Relaxed structures: Pm-3m LaMg(110) on R3m InSe(0001)

6 cells of LaMg(110) on 10 of InSe(0001), with [1-11] along [10-10]; the film is strained by +3.6% and +1.5% in the plane and −1.4% along its normal. The learned potential PET-MAD placed the film on the substrate, for up to three pairs of terminations. DFT then relaxed up to 6 Å on each side of the interface, with the rest of the substrate held and the rest of the film rigid, and the same atoms of each slab alone.

The interface (60 In, 30 La, 30 Mg and 60 Se atoms), relaxed in r2SCAN+rVV10:
180
Lattice="0 6.9663 0 -20.11 0 0 0 0 50.4" pbc="T T F"
Se -20.105 0.006 7.441
Se -16.083 0.006 7.441
Se -12.061 0.006 7.441
Se -8.039 0.006 7.441
Se -4.017 0.006 7.441
Se -18.094 3.489 7.441
Se -14.072 3.489 7.441
Se -10.05 3.489 7.441
Se -6.028 3.489 7.441
Se -2.006 3.489 7.441
In -20.105 2.328 8.715
In -16.083 2.328 8.715
In -12.061 2.328 8.715
In -8.039 2.328 8.715
In -4.017 2.328 8.715
In -18.094 5.812 8.715
In -14.072 5.812 8.715
In -10.05 5.812 8.715
In -6.028 5.812 8.715
In -2.006 5.812 8.715
In -16.088 2.322 11.51
In -12.066 2.322 11.51
In -8.044 2.322 11.51
In -4.022 2.322 11.51
In 0 2.322 11.51
In -18.099 5.805 11.51
In -14.077 5.805 11.51
In -10.055 5.805 11.51
In -6.033 5.805 11.51
In -2.011 5.805 11.51
Se -16.088 0 12.78
Se -12.066 0 12.78
Se -8.044 0 12.78
Se -4.022 0 12.78
Se 0 0 12.78
Se -18.099 3.483 12.78
Se -14.077 3.483 12.78
Se -10.055 3.483 12.78
Se -6.033 3.483 12.78
Se -2.011 3.483 12.78
Se -16.088 2.322 15.885
Se -12.066 2.322 15.885
Se -8.044 2.322 15.885
Se -4.022 2.322 15.885
Se 0 2.322 15.885
Se -18.099 5.805 15.885
Se -14.077 5.805 15.885
Se -10.055 5.805 15.885
Se -6.033 5.805 15.885
Se -2.011 5.805 15.885
In -18.099 1.161 17.154
In -14.077 1.161 17.154
In -10.055 1.161 17.154
In -6.033 1.161 17.154
In -2.011 1.161 17.154
In -16.088 4.644 17.154
In -12.066 4.644 17.154
In -8.044 4.644 17.154
In -4.022 4.644 17.154
In 0 4.644 17.154
In -18.099 1.161 19.942
In -14.077 1.161 19.942
In -10.055 1.161 19.942
In -6.033 1.161 19.942
In -2.011 1.161 19.942
In -16.088 4.644 19.942
In -12.066 4.644 19.942
In -8.044 4.644 19.942
In -4.022 4.644 19.942
In 0 4.644 19.942
Se -16.088 2.322 21.213
Se -12.066 2.322 21.213
Se -8.044 2.322 21.213
Se -4.022 2.322 21.213
Se 0 2.322 21.213
Se -18.099 5.805 21.213
Se -14.077 5.805 21.213
Se -10.055 5.805 21.213
Se -6.033 5.805 21.213
Se -2.011 5.805 21.213
Se -18.099 1.161 24.317
Se -14.077 1.161 24.317
Se -10.055 1.161 24.317
Se -6.033 1.161 24.317
Se -2.011 1.161 24.317
Se -16.088 4.644 24.317
Se -12.066 4.644 24.317
Se -8.044 4.644 24.317
Se -4.022 4.644 24.317
Se 0 4.644 24.317
In -12.093 0.012 25.495
In -6.043 3.499 25.48
In -20.102 6.919 25.545
In -4.003 6.963 25.529
In -18.108 3.513 25.641
In -14.102 3.509 25.625
In -10.062 3.515 25.619
In -8.048 6.946 25.629
In -1.99 3.473 25.699
In -16.142 6.91 25.716
In -14.652 0.303 28.227
In -19.39 0.657 28.163
In -15.273 3.159 28.22
In -11.543 6.487 28.24
In -8.784 0.37 28.271
In -9.336 3.139 28.305
In -5.641 3.482 28.29
In -1.046 3.916 28.407
In -3.683 6.842 28.409
In -18.142 3.208 28.496
Se -11.54 4.079 29.471
Se -7.673 5.038 29.456
Se -1.612 1.113 29.675
Se -5.574 1.27 29.849
Se -18.321 5.957 29.985
Se -3.722 4.545 30.061
Se -14.805 5.087 30.102
Se -12.099 0.826 30.656
Se -15.542 1.552 31.153
Mg -13.43 3.22 31.405
La -0.799 5.65 31.36
La -10.045 5.795 31.394
Se -8.621 1.412 31.702
La -17.065 3.914 31.692
La -6.691 3.601 31.873
La -3.468 1.87 31.976
Mg -0.073 2.196 32.037
Mg -6.461 0.069 32.184
Mg -17.606 0.36 32.157
Mg -10.85 2.392 32.426
La -13.926 6.543 32.543
Mg -3.876 5.295 32.57
Mg -1.848 0.146 34.545
Mg -15.15 2.545 34.526
Mg -18.966 5.124 34.587
Mg -8.544 4.881 34.652
La -8.6 1.409 34.773
Mg -5.354 2.789 34.832
Mg -11.925 0.698 34.946
La -18.822 1.617 34.934
La -1.988 3.647 34.866
La -12.036 4.133 34.883
La -15.661 6.003 35.043
La -5.315 6.299 35.091
Mg -17.13 0.278 37.638
Mg -7.075 0.278 37.638
La -13.778 1.439 37.638
La -3.723 1.439 37.638
Mg -10.427 2.6 37.638
Mg -0.371 2.6 37.638
La -17.13 3.761 37.638
La -7.075 3.761 37.638
Mg -13.778 4.922 37.638
Mg -3.723 4.922 37.638
La -10.427 6.083 37.638
La -0.371 6.083 37.638
Mg -12.095 0.283 40.403
Mg -2.04 0.283 40.403
La -18.801 1.444 40.391
La -8.746 1.444 40.391
Mg -15.447 2.605 40.403
Mg -5.392 2.605 40.403
La -12.098 3.767 40.391
La -2.043 3.767 40.391
Mg -18.799 4.927 40.403
Mg -8.744 4.927 40.403
La -15.449 6.089 40.391
La -5.394 6.089 40.391
La -13.777 1.439 43.034
La -3.722 1.439 43.034
La -17.128 3.761 43.034
La -7.073 3.761 43.034
La -10.425 6.083 43.034
La -0.37 6.083 43.034
Mg -17.126 0.281 43.069
Mg -7.071 0.281 43.069
Mg -10.423 2.603 43.069
Mg -0.368 2.603 43.069
Mg -13.775 4.925 43.069
Mg -3.72 4.925 43.069

The strained slab of Pm-3m LaMg(110) alone (30 La and 30 Mg atoms), relaxed in r2SCAN+rVV10:
60
Lattice="0 6.9663 0 -20.11 0 0 0 0 24" pbc="T T F"
Mg -0.569 2.227 6.487
Mg -10.698 2.267 6.493
Mg -13.978 4.545 6.49
Mg -3.996 4.595 6.485
Mg -17.405 6.916 6.482
Mg -7.275 6.873 6.487
La -14.028 1.075 6.637
La -3.947 1.093 6.642
La -17.355 3.415 6.642
La -7.324 3.403 6.634
La -10.651 5.733 6.64
La -0.622 5.724 6.633
La -19.059 1.066 9.236
La -8.983 1.083 9.215
La -12.358 3.384 9.24
La -2.28 3.407 9.211
La -15.69 5.735 9.211
La -5.655 5.705 9.238
Mg -15.715 2.238 9.29
Mg -5.643 2.223 9.276
Mg -19.05 4.549 9.277
Mg -9.016 4.55 9.29
Mg -12.344 6.866 9.277
Mg -2.31 6.874 9.29
La -14.006 1.103 12.008
La -3.951 1.103 12.008
Mg -10.654 2.264 12.008
Mg -0.599 2.264 12.008
La -17.358 3.426 12.008
La -7.303 3.426 12.008
Mg -14.006 4.587 12.008
Mg -3.951 4.587 12.008
La -10.654 5.748 12.008
La -0.599 5.748 12.008
Mg -17.358 6.909 12.008
Mg -7.303 6.909 12.008
La -19.029 1.109 14.761
La -8.974 1.109 14.761
Mg -15.675 2.27 14.773
Mg -5.62 2.27 14.773
La -12.326 3.431 14.761
La -2.271 3.431 14.761
Mg -19.026 4.592 14.773
Mg -8.972 4.592 14.773
La -15.677 5.753 14.761
La -5.622 5.753 14.761
Mg -12.323 6.914 14.773
Mg -2.268 6.914 14.773
La -14.005 1.104 17.404
La -3.95 1.104 17.404
Mg -10.651 2.268 17.439
Mg -0.596 2.268 17.439
La -17.356 3.426 17.404
La -7.301 3.426 17.404
Mg -14.002 4.59 17.439
Mg -3.947 4.59 17.439
La -10.653 5.748 17.404
La -0.598 5.748 17.404
Mg -17.354 6.912 17.439
Mg -7.299 6.912 17.439
